Relaxed structures from a DFT study of a Si dangling bond (backed by three Si) near the interface of Al2O3 on Si(001)

They can include metastable forms and reference structures, such as a clean host or a free molecule. Learned potentials proposed many of the starting structures, and made any amorphous part.

A reaction's end (Al54H5O93Si104, charge +1), relaxed in r2SCAN:
256
Lattice="10.8885 0 0 0 10.8885 0 0.0498 0.3116 31.9149" pbc="T T T"
O 1.451 4.24 0.03
O 4.028 7.085 0.107
Si 8.365 2.574 0.546
Si 0.238 5.291 0.522
Si 5.102 5.916 0.531
Si 6 10.424 0.486
Si 7.729 8.753 0.627
Si 10.69 0.432 0.675
Si 2.56 3.182 0.687
Si 3.038 8.25 0.71
Si 6.859 1.33 1.833
Si 1.379 6.956 1.801
Si 6.8 6.967 1.834
Si 1.426 1.543 1.949
Si 9.563 4.159 1.867
Si 9.485 9.685 1.871
Si 4.099 4.333 1.977
Si 4.309 9.673 1.994
Si 5.507 2.828 3.141
Si 2.834 0.147 3.223
Si 8.199 5.581 3.152
Si 0.024 8.304 3.162
Si 8.196 0.123 3.336
Si 10.89 2.847 3.313
Si 2.7 5.651 3.302
Si 5.536 8.26 3.365
Si 6.849 4.205 4.53
Si 1.408 9.664 4.536
Si 4.147 1.528 4.588
Si 1.376 4.238 4.634
Si 9.55 6.947 4.552
Si 9.556 1.488 4.665
Si 4.099 6.949 4.662
Si 6.873 9.632 4.699
Si 0.059 0.113 5.946
Si 5.482 5.547 5.933
Si 5.479 0.146 5.978
Si 2.763 2.864 5.956
Si 8.184 2.876 5.962
Si 0.012 5.602 5.961
Si 2.737 8.325 5.965
Si 8.236 8.269 6.003
Si 1.398 1.486 7.311
Si 6.841 1.507 7.338
Si 4.126 4.216 7.312
Si 9.55 4.228 7.321
Si 6.836 6.903 7.321
Si 1.391 6.955 7.328
Si 4.099 9.67 7.328
Si 9.6 9.654 7.326
Si 2.732 0.123 8.687
Si 8.226 0.129 8.671
Si 0.026 2.849 8.669
Si 5.471 2.869 8.683
Si 2.769 5.579 8.667
Si 8.196 5.563 8.694
Si 0.046 8.312 8.697
Si 5.468 8.284 8.665
Si 4.093 1.499 10.002
Si 1.393 4.218 10.015
Si 9.559 6.953 10.022
Si 6.853 9.646 10.01
Si 9.564 1.488 10.066
Si 6.842 4.207 10.06
Si 4.125 6.923 10.056
Si 1.384 9.658 10.085
Si 5.474 0.141 11.312
Si 2.736 2.837 11.368
Si 8.179 2.83 11.429
Si 0.033 5.597 11.356
Si 5.527 5.59 11.429
Si 2.745 8.27 11.413
Si 8.187 8.276 11.399
Si 0.019 0.133 11.463
Si 4.154 4.159 12.684
Si 9.527 4.282 12.704
Si 4.163 9.664 12.663
Si 1.412 1.499 12.799
Si 6.762 1.464 12.772
Si 1.37 6.909 12.781
Si 6.895 6.938 12.845
Si 9.529 9.612 12.803
Si 0.022 2.991 14.027
Si 2.832 5.512 14.005
Si 5.503 8.387 14.087
Si 7.906 10.772 14.091
Si 2.854 10.979 14.06
Si 5.431 2.835 14.161
Si 8.267 5.557 14.231
Si 10.863 8.243 14.176
H 8.657 1.038 14.942
Si 4.136 6.957 15.277
Si 1.426 9.66 15.349
Si 1.482 4.197 15.396
Si 6.807 4.181 15.516
Si 4.099 1.453 15.567
Si 9.72 1.929 15.73
Si 9.589 6.914 15.703
Si 6.698 9.612 15.773
Si 0.501 0.567 16.48
Si 2.184 2.277 16.617
Si 2.664 8.143 16.629
Si 5.669 5.873 16.659
Si 0.523 5.801 16.782
Si 5.595 0.446 17.116
Si 7.91 2.789 17.096
Si 7.966 8.052 17.061
O 1.561 7.028 17.171
O 6.85 6.848 17.312
O 6.998 1.38 17.487
H 4.869 5.308 17.762
O 3.601 8.734 17.789
H 0.147 0.26 17.888
O 0.438 5.029 18.218
O 2.235 2.359 18.27
O 8.507 8.743 18.407
O 8.23 3.41 18.511
O 5.206 0.402 18.745
Al 1.634 0.862 19.333
Al 1.082 3.64 19.282
O 1.532 10.039 19.286
Al 7.034 0.893 19.445
Al 3.753 8.289 19.457
O 8.792 0.624 19.605
O 2.525 4.688 19.598
O 5.456 7.646 19.575
O 0.345 2.061 19.671
O 5.45 4.716 19.835
Al 1.186 6.062 19.782
O 7.937 5.648 19.885
Al 6.275 6.189 20.032
O 2.271 7.49 20.001
Al 8.654 9.639 19.951
O 10.713 7.219 20.108
Al 7.605 3.813 20.2
O 6.582 2.303 20.337
O 6.914 10.169 20.322
Al 0.88 8.796 20.37
Al 4.453 0.217 20.455
O 2.909 1.061 20.545
Al 9.838 1.619 20.64
Al 3.93 4.445 20.588
O 0.299 4.691 20.593
Al 9.143 6.65 20.732
O 4.301 9.408 20.715
O 10.193 9.647 20.799
Al 6.04 8.707 21
O 8.103 8.13 21.104
O 9.075 3.148 21.172
O 4.155 3.051 21.639
O 6.105 6.671 21.776
O 5.245 0.74 21.954
O 10.641 0.946 22.041
O 3.424 5.517 22.004
Al 2.831 1.934 22.09
Al 5.861 2.511 22.098
O 6.938 4.079 22.064
O 1.397 9.23 22.118
Al 10.463 4.449 22.169
O 9.104 5.7 22.252
O 1.54 3.141 22.376
Al 10.655 10.05 22.523
Al 4.664 6.49 22.762
O 6.242 9.156 22.76
O 7.385 1.687 22.922
Al 8.223 8.465 22.913
Al 6.691 10.946 22.939
Al 8.347 3.133 22.989
Al 2.194 4.665 22.987
O 0.741 5.627 23.067
Al 7.241 5.591 23.121
O 10.015 8.318 23.182
O 3.997 7.986 23.272
O 8.381 10.24 23.255
O 2.192 0.914 23.353
Al 2.444 8.795 23.425
Al 0.44 1.808 23.533
O 10.09 3.177 23.457
O 5.309 2.742 23.978
O 5.506 5.579 23.98
Al 10.921 7.01 23.965
O 7.67 7.162 23.97
O 10.765 10.844 24.246
O 7.967 4.358 24.319
Al 4.998 9.196 24.297
O 3.014 4.135 24.428
O 5.764 10.843 24.527
O 1.48 7.866 24.586
Al 4.771 4.22 24.72
O 3.229 9.787 24.728
Al 9.154 10.507 24.851
Al 2.175 0.464 25.11
Al 5.097 1.438 25.11
O 1.058 2.071 25.311
O 10.261 6.172 25.367
Al 8.884 5.073 25.607
O 3.47 1.597 25.722
Al 7.413 7.691 25.665
O 5.722 8.294 25.654
O 8.563 9.067 25.701
Al 2.326 3.186 25.867
O 8.582 0.634 26.195
Al 2.012 8.45 26.217
O 1.451 10.234 26.44
O 4.5 4.358 26.494
O 1.858 4.935 26.534
O 7.726 6.102 26.452
O 5.898 2.041 26.574
O 9.886 4.234 26.82
O 3.481 7.448 26.766
Al 0.293 5.754 26.924
Al 3.392 5.715 27.072
Al 7.374 1.387 27.187
O 0.812 7.53 27.193
Al 5.192 8.117 27.423
Al 8.241 9.764 27.372
O 2.735 2.913 27.75
Al 4.734 2.876 27.684
O 7.269 8.295 27.679
Al 0.42 10.871 27.746
Al 9.688 2.988 28.003
O 9.95 9.73 27.964
O 7.978 2.661 28.189
Al 7.625 6.594 28.18
O 7.063 10.897 28.216
O 10.629 1.527 28.341
O 5.668 6.556 28.274
O 4.688 9.437 28.376
O 9.451 6.887 28.528
Al 10.652 8.138 28.493
O 0.532 5.23 28.689
O 4.438 1.363 28.772
Al 1.919 4.2 28.91
O 3.324 5.292 28.856
O 1.808 10.943 28.936
Al 2.709 1.547 28.952
O 5.609 3.786 28.96
Al 5.46 10.763 29.115
O 7.969 5.232 29.305
Al 5.011 5.409 29.42
Al 7.289 3.646 29.536
Al 9.823 5.413 29.621
O 9.92 3.521 29.694
O 1.656 2.689 29.912
O 0.571 8.579 29.9
Al 10.857 2.074 30.183
Al 1.411 9.943 30.376
O 5.703 10.92 30.836
O 0.395 0.426 31.03
O 5.534 5.551 31.04
O 7.533 3.159 31.157
O 10.294 6.023 31.172
H 8.196 8.683 31.159
H 3.437 2.869 31.533
O 2.629 9.622 31.505
O 9.782 1.979 31.885

A reaction's end (Al54H5O93Si104, charge +1), relaxed in r2SCAN:
256
Lattice="10.8885 0 0 0 10.8885 0 0.0498 0.3116 31.9149" pbc="T T T"
O 1.461 4.249 0.014
O 4.034 7.09 0.101
Si 8.366 2.574 0.545
Si 0.242 5.293 0.516
Si 5.106 5.918 0.527
Si 6.001 10.428 0.487
Si 7.732 8.76 0.628
Si 10.691 0.429 0.677
Si 2.566 3.189 0.682
Si 3.042 8.253 0.703
Si 6.861 1.334 1.835
Si 1.382 6.961 1.796
Si 6.804 6.971 1.83
Si 1.43 1.548 1.943
Si 9.568 4.16 1.863
Si 9.487 9.689 1.877
Si 4.102 4.34 1.976
Si 4.309 9.677 1.992
Si 5.511 2.836 3.142
Si 8.206 5.586 3.149
Si 2.839 0.155 3.221
Si 0.031 8.309 3.162
Si 8.201 0.132 3.339
Si 0.007 2.851 3.31
Si 2.705 5.659 3.301
Si 5.54 8.265 3.362
Si 6.856 4.214 4.53
Si 1.415 9.671 4.537
Si 4.152 1.536 4.588
Si 1.38 4.245 4.631
Si 9.556 6.953 4.551
Si 9.563 1.496 4.669
Si 4.104 6.956 4.662
Si 6.877 9.639 4.697
Si 0.067 0.121 5.95
Si 5.491 5.557 5.934
Si 5.485 0.156 5.977
Si 2.767 2.874 5.954
Si 8.192 2.887 5.965
Si 0.018 5.609 5.96
Si 2.746 8.335 5.967
Si 8.243 8.279 6.001
Si 1.406 1.497 7.314
Si 6.849 1.516 7.339
Si 4.132 4.224 7.311
Si 9.556 4.244 7.327
Si 6.843 6.919 7.321
Si 1.397 6.961 7.326
Si 4.108 9.681 7.331
Si 9.607 9.661 7.329
Si 2.745 0.137 8.69
Si 8.234 0.14 8.673
Si 0.03 2.861 8.671
Si 5.478 2.88 8.683
Si 2.779 5.589 8.666
Si 8.205 5.587 8.699
Si 0.054 8.316 8.699
Si 5.48 8.3 8.67
Si 4.113 1.504 10.01
Si 1.405 4.226 10.014
Si 9.566 6.972 10.041
Si 6.867 9.658 10.02
Si 9.567 1.503 10.068
Si 6.845 4.228 10.053
Si 4.135 6.936 10.056
Si 1.393 9.667 10.078
Si 5.503 0.161 11.332
Si 2.751 2.846 11.367
Si 8.171 2.853 11.421
Si 0.047 5.603 11.359
Si 5.535 5.608 11.432
Si 2.759 8.288 11.409
Si 8.208 8.311 11.426
Si 0.022 0.132 11.451
Si 4.155 4.178 12.685
Si 9.539 4.278 12.698
Si 4.188 9.67 12.665
Si 1.42 1.493 12.776
Si 6.78 1.496 12.792
Si 1.374 6.934 12.772
Si 6.906 6.956 12.849
Si 9.51 9.687 12.836
Si 10.89 2.933 14.019
Si 2.821 5.522 13.998
Si 2.871 10.989 14.05
Si 5.532 8.411 14.104
Si 8.065 0.139 14.216
Si 5.433 2.863 14.168
Si 8.287 5.565 14.222
Si 10.863 8.277 14.158
Si 4.179 6.935 15.264
Si 1.501 9.609 15.342
Si 9.387 1.744 15.413
Si 1.432 4.205 15.359
Si 6.849 4.175 15.529
Si 4.093 1.462 15.574
H 10.093 0.307 15.658
Si 9.595 6.95 15.682
Si 6.744 9.683 15.736
Si 0.58 0.518 16.461
Si 2.166 2.328 16.581
Si 2.718 8.095 16.627
Si 5.716 5.876 16.655
Si 0.508 5.817 16.752
Si 7.975 8.102 17.031
Si 5.568 0.426 17.138
Si 7.924 2.716 17.093
O 1.584 7.008 17.161
O 6.866 6.895 17.286
O 6.952 1.377 17.538
H 10.83 0.36 17.788
H 4.927 5.318 17.769
O 3.612 8.717 17.803
O 2.159 2.34 18.236
O 0.411 5.041 18.181
O 8.53 8.766 18.383
O 8.325 3.341 18.493
O 5.168 0.384 18.77
O 1.465 10.084 19.232
Al 0.977 3.668 19.288
Al 1.618 0.893 19.355
Al 7.013 0.871 19.459
Al 3.769 8.254 19.462
O 8.777 0.606 19.615
O 2.438 4.675 19.637
O 5.465 7.619 19.593
O 0.32 2.065 19.703
Al 1.147 6.089 19.749
O 5.362 4.732 19.822
O 7.928 5.593 19.879
Al 8.653 9.61 19.945
O 2.253 7.505 19.984
Al 6.266 6.145 20.054
O 10.694 7.259 20.071
Al 7.683 3.766 20.191
O 6.593 2.314 20.321
Al 0.866 8.822 20.343
O 6.916 10.136 20.317
Al 4.416 0.205 20.473
O 0.147 4.764 20.532
O 2.876 1.059 20.574
Al 3.872 4.446 20.597
Al 9.826 1.57 20.666
Al 9.171 6.578 20.724
O 4.287 9.389 20.718
O 10.183 9.66 20.807
Al 6.04 8.691 20.993
O 8.121 8.086 21.091
O 9.097 3.109 21.2
O 4.129 3.048 21.646
O 6.123 6.644 21.791
O 5.271 0.731 21.928
O 3.427 5.542 22.009
O 10.627 0.928 22.076
Al 2.734 2.009 22.073
Al 5.856 2.51 22.083
O 6.946 4.064 22.055
O 1.396 9.246 22.109
O 1.491 3.277 22.238
Al 10.522 4.395 22.177
O 9.11 5.658 22.267
Al 10.636 10.028 22.531
O 6.236 9.143 22.749
Al 4.682 6.483 22.773
O 7.395 1.675 22.915
Al 8.224 8.434 22.892
Al 6.697 10.938 22.92
Al 8.351 3.126 22.996
Al 2.198 4.708 22.988
Al 7.253 5.571 23.114
O 0.742 5.652 23.059
O 10.016 8.312 23.186
O 8.378 10.213 23.24
O 3.997 7.968 23.287
O 2.119 1.03 23.376
Al 2.449 8.79 23.409
O 10.097 3.148 23.5
Al 0.346 1.72 23.64
O 5.316 2.732 23.968
O 5.503 5.559 23.991
Al 10.918 7.009 23.973
O 7.668 7.148 23.967
O 7.963 4.341 24.325
Al 5.001 9.203 24.277
O 10.726 10.834 24.274
O 2.993 4.088 24.405
O 5.79 10.839 24.521
O 1.481 7.881 24.59
O 3.249 9.857 24.627
Al 4.754 4.198 24.711
Al 9.108 10.484 24.853
Al 2.207 0.468 25.115
Al 5.113 1.431 25.102
O 1.035 2.032 25.396
O 10.258 6.162 25.367
Al 8.876 5.066 25.607
O 5.706 8.294 25.649
O 3.483 1.604 25.723
Al 7.393 7.677 25.657
O 8.542 9.048 25.706
Al 2.314 3.177 25.881
O 8.562 0.62 26.193
Al 1.979 8.414 26.242
O 1.48 10.207 26.43
O 4.477 4.342 26.484
O 1.852 4.934 26.511
O 7.718 6.095 26.451
O 5.897 2.035 26.574
O 9.878 4.226 26.822
O 3.464 7.441 26.766
Al 0.284 5.729 26.925
Al 3.383 5.704 27.075
Al 7.366 1.376 27.194
O 0.788 7.506 27.204
Al 5.184 8.112 27.422
Al 8.229 9.749 27.377
Al 4.722 2.862 27.679
O 7.25 8.285 27.686
Al 0.423 10.866 27.723
O 2.723 2.911 27.761
O 9.95 9.721 27.946
Al 9.684 2.977 28.004
O 7.973 2.65 28.191
Al 7.613 6.583 28.179
O 7.055 10.886 28.222
O 10.619 1.513 28.341
O 5.649 6.54 28.261
O 4.678 9.429 28.377
O 9.434 6.88 28.537
Al 10.633 8.13 28.5
O 0.527 5.213 28.687
O 4.427 1.351 28.767
Al 1.912 4.189 28.943
O 3.312 5.285 28.859
O 1.799 10.933 28.926
Al 2.699 1.538 28.956
O 5.597 3.776 28.955
Al 5.451 10.754 29.119
O 7.958 5.219 29.3
Al 5.002 5.399 29.419
Al 7.277 3.634 29.535
Al 9.812 5.402 29.622
O 9.916 3.511 29.693
O 1.648 2.671 29.926
O 0.562 8.571 29.9
Al 10.845 2.058 30.185
Al 1.403 9.936 30.371
O 5.7 10.922 30.837
O 0.388 0.414 31.03
O 5.532 5.55 31.034
O 7.531 3.154 31.156
O 10.294 6.017 31.166
H 8.202 8.695 31.158
H 3.446 2.882 31.526
O 2.633 9.619 31.489
O 9.781 1.974 31.883

A reaction's end (Al54H5O93Si104, charge +1), relaxed in r2SCAN:
256
Lattice="10.8885 0 0 0 10.8885 0 0.0498 0.3116 31.9149" pbc="T T T"
O 1.453 4.243 0.028
O 4.03 7.089 0.107
Si 8.367 2.576 0.547
Si 0.238 5.293 0.521
Si 5.103 5.918 0.531
Si 6 10.427 0.487
Si 7.73 8.758 0.632
Si 10.691 0.433 0.678
Si 2.561 3.186 0.69
Si 3.039 8.252 0.712
Si 6.86 1.335 1.836
Si 1.379 6.959 1.802
Si 6.8 6.971 1.836
Si 9.563 4.163 1.868
Si 9.486 9.691 1.877
Si 1.426 1.547 1.951
Si 4.1 4.339 1.979
Si 4.308 9.678 1.995
Si 5.508 2.835 3.144
Si 2.835 0.153 3.226
Si 8.2 5.586 3.154
Si 0.027 8.309 3.165
Si 8.199 0.132 3.341
Si 10.89 2.852 3.315
Si 2.701 5.657 3.305
Si 5.537 8.266 3.367
Si 6.849 4.213 4.535
Si 1.409 9.67 4.541
Si 4.149 1.535 4.591
Si 1.376 4.244 4.636
Si 9.551 6.953 4.555
Si 9.558 1.497 4.673
Si 4.099 6.956 4.666
Si 6.874 9.64 4.701
Si 5.484 5.557 5.939
Si 0.061 0.12 5.953
Si 5.481 0.155 5.981
Si 2.763 2.872 5.958
Si 8.184 2.886 5.97
Si 0.013 5.609 5.964
Si 2.74 8.335 5.971
Si 8.238 8.279 6.005
Si 1.405 1.491 7.318
Si 6.84 1.518 7.345
Si 4.125 4.224 7.316
Si 9.55 4.24 7.33
Si 6.839 6.916 7.325
Si 1.389 6.963 7.33
Si 4.105 9.679 7.334
Si 9.596 9.666 7.333
Si 2.747 0.135 8.699
Si 8.22 0.14 8.682
Si 0.023 2.85 8.668
Si 5.468 2.881 8.69
Si 2.768 5.59 8.669
Si 8.197 5.582 8.703
Si 0.045 8.321 8.7
Si 5.476 8.3 8.674
Si 4.11 1.506 10.026
Si 1.392 4.221 10.007
Si 9.553 6.98 10.036
Si 6.85 9.662 10.034
Si 9.559 1.501 10.074
Si 6.839 4.223 10.062
Si 4.13 6.934 10.055
Si 1.387 9.668 10.081
Si 0.024 5.596 11.339
Si 5.502 0.172 11.363
Si 2.735 2.849 11.37
Si 8.167 2.848 11.432
Si 5.527 5.607 11.435
Si 2.754 8.285 11.408
Si 8.196 8.313 11.431
Si 10.904 0.128 11.457
Si 4.158 4.162 12.684
Si 9.517 4.298 12.697
Si 1.387 6.886 12.743
Si 4.159 9.68 12.679
Si 1.368 1.533 12.783
Si 6.826 1.468 12.831
Si 9.516 9.67 12.841
Si 6.886 6.966 12.853
Si 2.839 0.159 14.045
Si 10.827 2.958 14.043
Si 2.82 5.497 14.004
Si 10.854 8.197 14.112
Si 5.516 8.429 14.109
Si 5.447 2.853 14.159
Si 8.251 5.569 14.23
Si 8.136 11.011 14.277
Si 4.144 6.959 15.25
Si 1.537 9.527 15.238
Si 1.429 4.184 15.369
Si 9.412 1.727 15.486
Si 6.79 4.205 15.543
Si 4.118 1.456 15.567
Si 9.587 6.922 15.697
Si 6.756 9.674 15.737
H 0.227 10.197 15.912
Si 0.349 0.793 16.496
Si 2.212 2.3 16.585
Si 5.667 5.91 16.662
Si 2.687 8.081 16.655
Si 0.502 5.784 16.776
Si 7.968 8.095 17.042
Si 5.589 0.418 17.125
Si 7.899 2.757 17.062
O 1.558 6.999 17.183
O 6.848 6.896 17.289
O 6.951 1.387 17.523
H 4.862 5.378 17.778
O 3.597 8.71 17.808
H 0.104 0.287 17.866
O 2.205 2.328 18.239
O 0.416 5.014 18.212
O 8.526 8.753 18.398
O 8.278 3.365 18.479
O 5.177 0.37 18.749
O 1.483 10.038 19.248
Al 1.632 0.854 19.338
Al 1.052 3.635 19.279
Al 7.028 0.885 19.436
Al 3.763 8.257 19.472
O 8.788 0.612 19.605
O 2.505 4.667 19.588
O 5.463 7.626 19.582
O 0.342 2.049 19.671
O 5.422 4.709 19.82
Al 1.175 6.056 19.771
O 7.934 5.622 19.868
Al 8.652 9.632 19.946
Al 6.271 6.161 20.039
O 2.264 7.481 19.998
O 10.704 7.214 20.092
Al 7.64 3.786 20.17
O 6.586 2.302 20.324
O 6.91 10.157 20.315
Al 0.868 8.791 20.358
O 2.903 1.038 20.546
Al 4.45 11.083 20.455
Al 9.836 1.6 20.641
Al 3.913 4.432 20.581
O 0.281 4.691 20.586
Al 9.139 6.632 20.72
O 4.298 9.385 20.723
O 10.184 9.637 20.804
Al 6.05 8.692 20.997
O 8.098 8.114 21.097
O 9.082 3.133 21.166
O 4.15 3.038 21.629
O 6.108 6.649 21.78
O 5.25 0.731 21.942
O 10.645 0.934 22.038
O 3.419 5.508 21.998
Al 2.823 1.928 22.086
Al 5.863 2.505 22.083
O 6.942 4.069 22.054
O 1.398 9.225 22.107
Al 10.465 4.439 22.169
O 9.102 5.688 22.243
O 1.535 3.14 22.362
Al 10.652 10.039 22.523
Al 4.662 6.475 22.761
O 6.243 9.145 22.755
O 7.387 1.676 22.91
Al 8.224 8.452 22.908
Al 6.692 10.937 22.932
Al 8.344 3.125 22.983
Al 2.192 4.657 22.985
O 0.739 5.619 23.065
Al 7.239 5.579 23.115
O 10.016 8.307 23.178
O 8.382 10.229 23.248
O 3.996 7.972 23.27
O 2.187 0.913 23.352
Al 2.446 8.788 23.416
Al 0.433 1.793 23.537
O 10.088 3.165 23.455
O 5.311 2.732 23.97
O 5.503 5.566 23.98
Al 10.922 7.002 23.964
O 7.67 7.151 23.966
O 10.76 10.837 24.245
O 7.967 4.349 24.314
Al 4.998 9.187 24.29
O 3.013 4.121 24.421
O 5.766 10.834 24.52
O 1.48 7.862 24.581
Al 4.77 4.206 24.717
O 3.233 9.786 24.712
Al 9.148 10.499 24.847
Al 2.181 0.457 25.108
Al 5.1 1.429 25.105
O 1.058 2.062 25.313
O 10.26 6.164 25.364
Al 8.882 5.064 25.604
O 3.472 1.591 25.719
Al 7.411 7.682 25.661
O 5.72 8.286 25.65
O 8.56 9.058 25.696
Al 2.326 3.178 25.867
O 8.577 0.626 26.19
Al 2.009 8.439 26.215
O 7.724 6.093 26.448
O 1.456 10.224 26.436
O 4.497 4.348 26.49
O 1.858 4.93 26.525
O 5.898 2.034 26.57
O 9.885 4.225 26.817
O 3.479 7.441 26.763
Al 0.293 5.744 26.922
Al 3.391 5.707 27.07
Al 7.373 1.38 27.186
O 0.81 7.521 27.19
Al 5.192 8.11 27.421
Al 8.24 9.756 27.368
O 2.732 2.907 27.749
Al 4.734 2.868 27.682
O 7.268 8.287 27.675
Al 0.421 10.864 27.743
Al 9.689 2.981 28.002
O 9.95 9.723 27.956
O 7.977 2.654 28.187
Al 7.624 6.586 28.176
O 7.063 10.89 28.214
O 10.628 1.52 28.339
O 5.666 6.548 28.27
O 4.69 9.43 28.374
O 9.45 6.88 28.524
Al 10.65 8.131 28.489
O 0.533 5.222 28.686
O 4.437 1.356 28.769
Al 1.919 4.193 28.915
O 3.323 5.285 28.854
O 1.807 10.937 28.934
Al 2.708 1.541 28.951
O 5.608 3.78 28.958
Al 5.461 10.757 29.115
O 7.969 5.226 29.302
Al 5.01 5.404 29.42
Al 7.288 3.64 29.535
Al 9.823 5.407 29.62
O 9.92 3.515 29.692
O 1.656 2.682 29.914
O 0.571 8.576 29.895
Al 10.856 2.069 30.184
Al 1.408 9.939 30.376
O 5.705 10.919 30.835
O 0.393 0.422 31.032
O 5.532 5.552 31.039
O 7.535 3.157 31.156
O 10.296 6.02 31.168
H 8.2 8.69 31.163
H 3.438 2.874 31.534
O 2.629 9.621 31.503
O 9.784 1.98 31.886
